Relaxed structures from a DFT study of CH adsorbed on Rh(111) precovered with 15.9 Zn per nm²

They can include metastable forms and reference structures, such as a clean host or a free molecule. Learned potentials proposed many of the starting structures, and made any amorphous part.

A slab (CHRh64Zn16), relaxed in rev-vdW-DF2 with the first 32 atoms held:
82
Lattice="10.7803 0 0 -5.3901 9.336 0 0 0 25" pbc="T T F"
Rh 0 1.556 6
Rh 2.695 1.556 6
Rh 5.39 1.556 6
Rh 8.085 1.556 6
Rh -1.347 3.89 6
Rh 1.347 3.89 6
Rh 4.043 3.89 6
Rh 6.738 3.89 6
Rh -2.695 6.224 6
Rh 0 6.224 6
Rh 2.695 6.224 6
Rh 5.39 6.224 6
Rh -4.043 8.558 6
Rh -1.348 8.558 6
Rh 1.348 8.558 6
Rh 4.043 8.558 6
Rh 1.347 0.778 8.2
Rh 4.043 0.778 8.2
Rh 6.738 0.778 8.2
Rh 9.433 0.778 8.2
Rh 0 3.112 8.2
Rh 2.695 3.112 8.2
Rh 5.39 3.112 8.2
Rh 8.085 3.112 8.2
Rh -1.347 5.446 8.2
Rh 1.347 5.446 8.2
Rh 4.043 5.446 8.2
Rh 6.738 5.446 8.2
Rh -2.695 7.78 8.2
Rh 0 7.78 8.2
Rh 2.695 7.78 8.2
Rh 5.39 7.78 8.2
Rh 2.693 0.001 10.356
Rh 8.083 0 10.38
Rh 1.345 2.341 10.371
Rh 4.041 2.341 10.37
Rh 6.734 2.335 10.366
Rh 9.431 2.335 10.366
Rh -2.697 4.671 10.366
Rh -0.001 4.67 10.38
Rh 2.693 4.666 10.374
Rh 5.387 4.67 10.382
Rh -1.345 7 10.37
Rh 1.345 7.004 10.374
Rh 4.043 7.005 10.374
Rh 6.731 7 10.37
Rh 0.003 9.334 10.37
Rh 5.383 9.334 10.371
Rh 2.689 6.227 12.534
Rh -0.005 1.559 12.567
Rh 2.69 1.552 12.562
Rh 5.384 1.558 12.57
Rh 8.08 1.562 12.575
Rh -1.356 3.892 12.575
Rh 1.342 3.898 12.614
Rh 4.034 3.9 12.613
Rh 6.734 3.892 12.574
Rh -2.7 6.228 12.57
Rh 0.002 6.226 12.61
Rh 5.377 6.226 12.613
Rh -4.042 8.564 12.562
Rh -1.358 8.564 12.561
Rh 1.347 8.556 12.61
Rh 4.033 8.558 12.615
Zn 1.337 0.784 14.718
Zn 4.029 0.781 14.715
Zn 6.717 0.809 14.708
Zn 9.431 0.811 14.713
Zn -0.029 3.096 14.713
Zn 2.683 3.068 14.703
Zn 5.396 3.097 14.709
Zn 8.073 3.119 14.726
Zn -1.384 5.448 14.708
Zn 6.753 5.448 14.709
Zn -2.705 7.79 14.715
Zn -0.051 7.809 14.7
Zn 5.422 7.812 14.703
Zn 1.275 5.415 14.808
Zn 4.093 5.417 14.808
Zn 2.685 7.858 14.809
C 2.683 6.231 15.957
H 2.683 6.231 17.053

A slab (CHRh64Zn16), relaxed in rev-vdW-DF2 with the first 32 atoms held:
82
Lattice="10.7803 0 0 -5.3901 9.336 0 0 0 25" pbc="T T F"
Rh 0 1.556 6
Rh 2.695 1.556 6
Rh 5.39 1.556 6
Rh 8.085 1.556 6
Rh -1.347 3.89 6
Rh 1.347 3.89 6
Rh 4.043 3.89 6
Rh 6.738 3.89 6
Rh -2.695 6.224 6
Rh 0 6.224 6
Rh 2.695 6.224 6
Rh 5.39 6.224 6
Rh -4.043 8.558 6
Rh -1.348 8.558 6
Rh 1.348 8.558 6
Rh 4.043 8.558 6
Rh 1.347 0.778 8.2
Rh 4.043 0.778 8.2
Rh 6.738 0.778 8.2
Rh 9.433 0.778 8.2
Rh 0 3.112 8.2
Rh 2.695 3.112 8.2
Rh 5.39 3.112 8.2
Rh 8.085 3.112 8.2
Rh -1.347 5.446 8.2
Rh 1.347 5.446 8.2
Rh 4.043 5.446 8.2
Rh 6.738 5.446 8.2
Rh -2.695 7.78 8.2
Rh 0 7.78 8.2
Rh 2.695 7.78 8.2
Rh 5.39 7.78 8.2
Rh 2.695 0.004 10.374
Rh 5.387 0.004 10.375
Rh 8.084 0.001 10.368
Rh 10.778 0.002 10.366
Rh 1.35 2.335 10.374
Rh 4.041 2.335 10.374
Rh 6.733 2.334 10.375
Rh 9.43 2.337 10.365
Rh 0.003 4.666 10.372
Rh 2.695 4.666 10.374
Rh 5.387 4.667 10.374
Rh 8.077 4.665 10.372
Rh -1.35 7.011 10.372
Rh 1.343 7.003 10.365
Rh 4.04 7.003 10.366
Rh 6.736 7.003 10.367
Rh -0.01 1.563 12.568
Rh 2.691 1.559 12.583
Rh 5.382 1.56 12.581
Rh 8.083 1.563 12.571
Rh -1.352 3.895 12.573
Rh 1.351 3.888 12.614
Rh 4.037 3.892 12.583
Rh 6.725 3.891 12.615
Rh -2.698 6.226 12.572
Rh -0.007 6.225 12.573
Rh 2.684 6.229 12.568
Rh 5.39 6.23 12.571
Rh -4.048 8.556 12.571
Rh -1.354 8.569 12.615
Rh 1.34 8.556 12.571
Rh 4.038 8.561 12.586
Zn 1.279 0.751 14.678
Zn 6.783 0.752 14.676
Zn 9.421 0.785 14.727
Zn -0.035 3.119 14.715
Zn 8.099 3.122 14.716
Zn -1.359 5.452 14.716
Zn 1.324 5.472 14.715
Zn 4.032 5.519 14.678
Zn 6.739 5.475 14.72
Zn -2.719 7.764 14.72
Zn -0.001 7.763 14.716
Zn 2.683 7.786 14.727
Zn 5.379 7.787 14.732
Zn 4.033 0.718 14.791
Zn 2.629 3.15 14.79
Zn 5.437 3.151 14.791
C 4.033 2.339 15.962
H 4.032 2.34 17.06
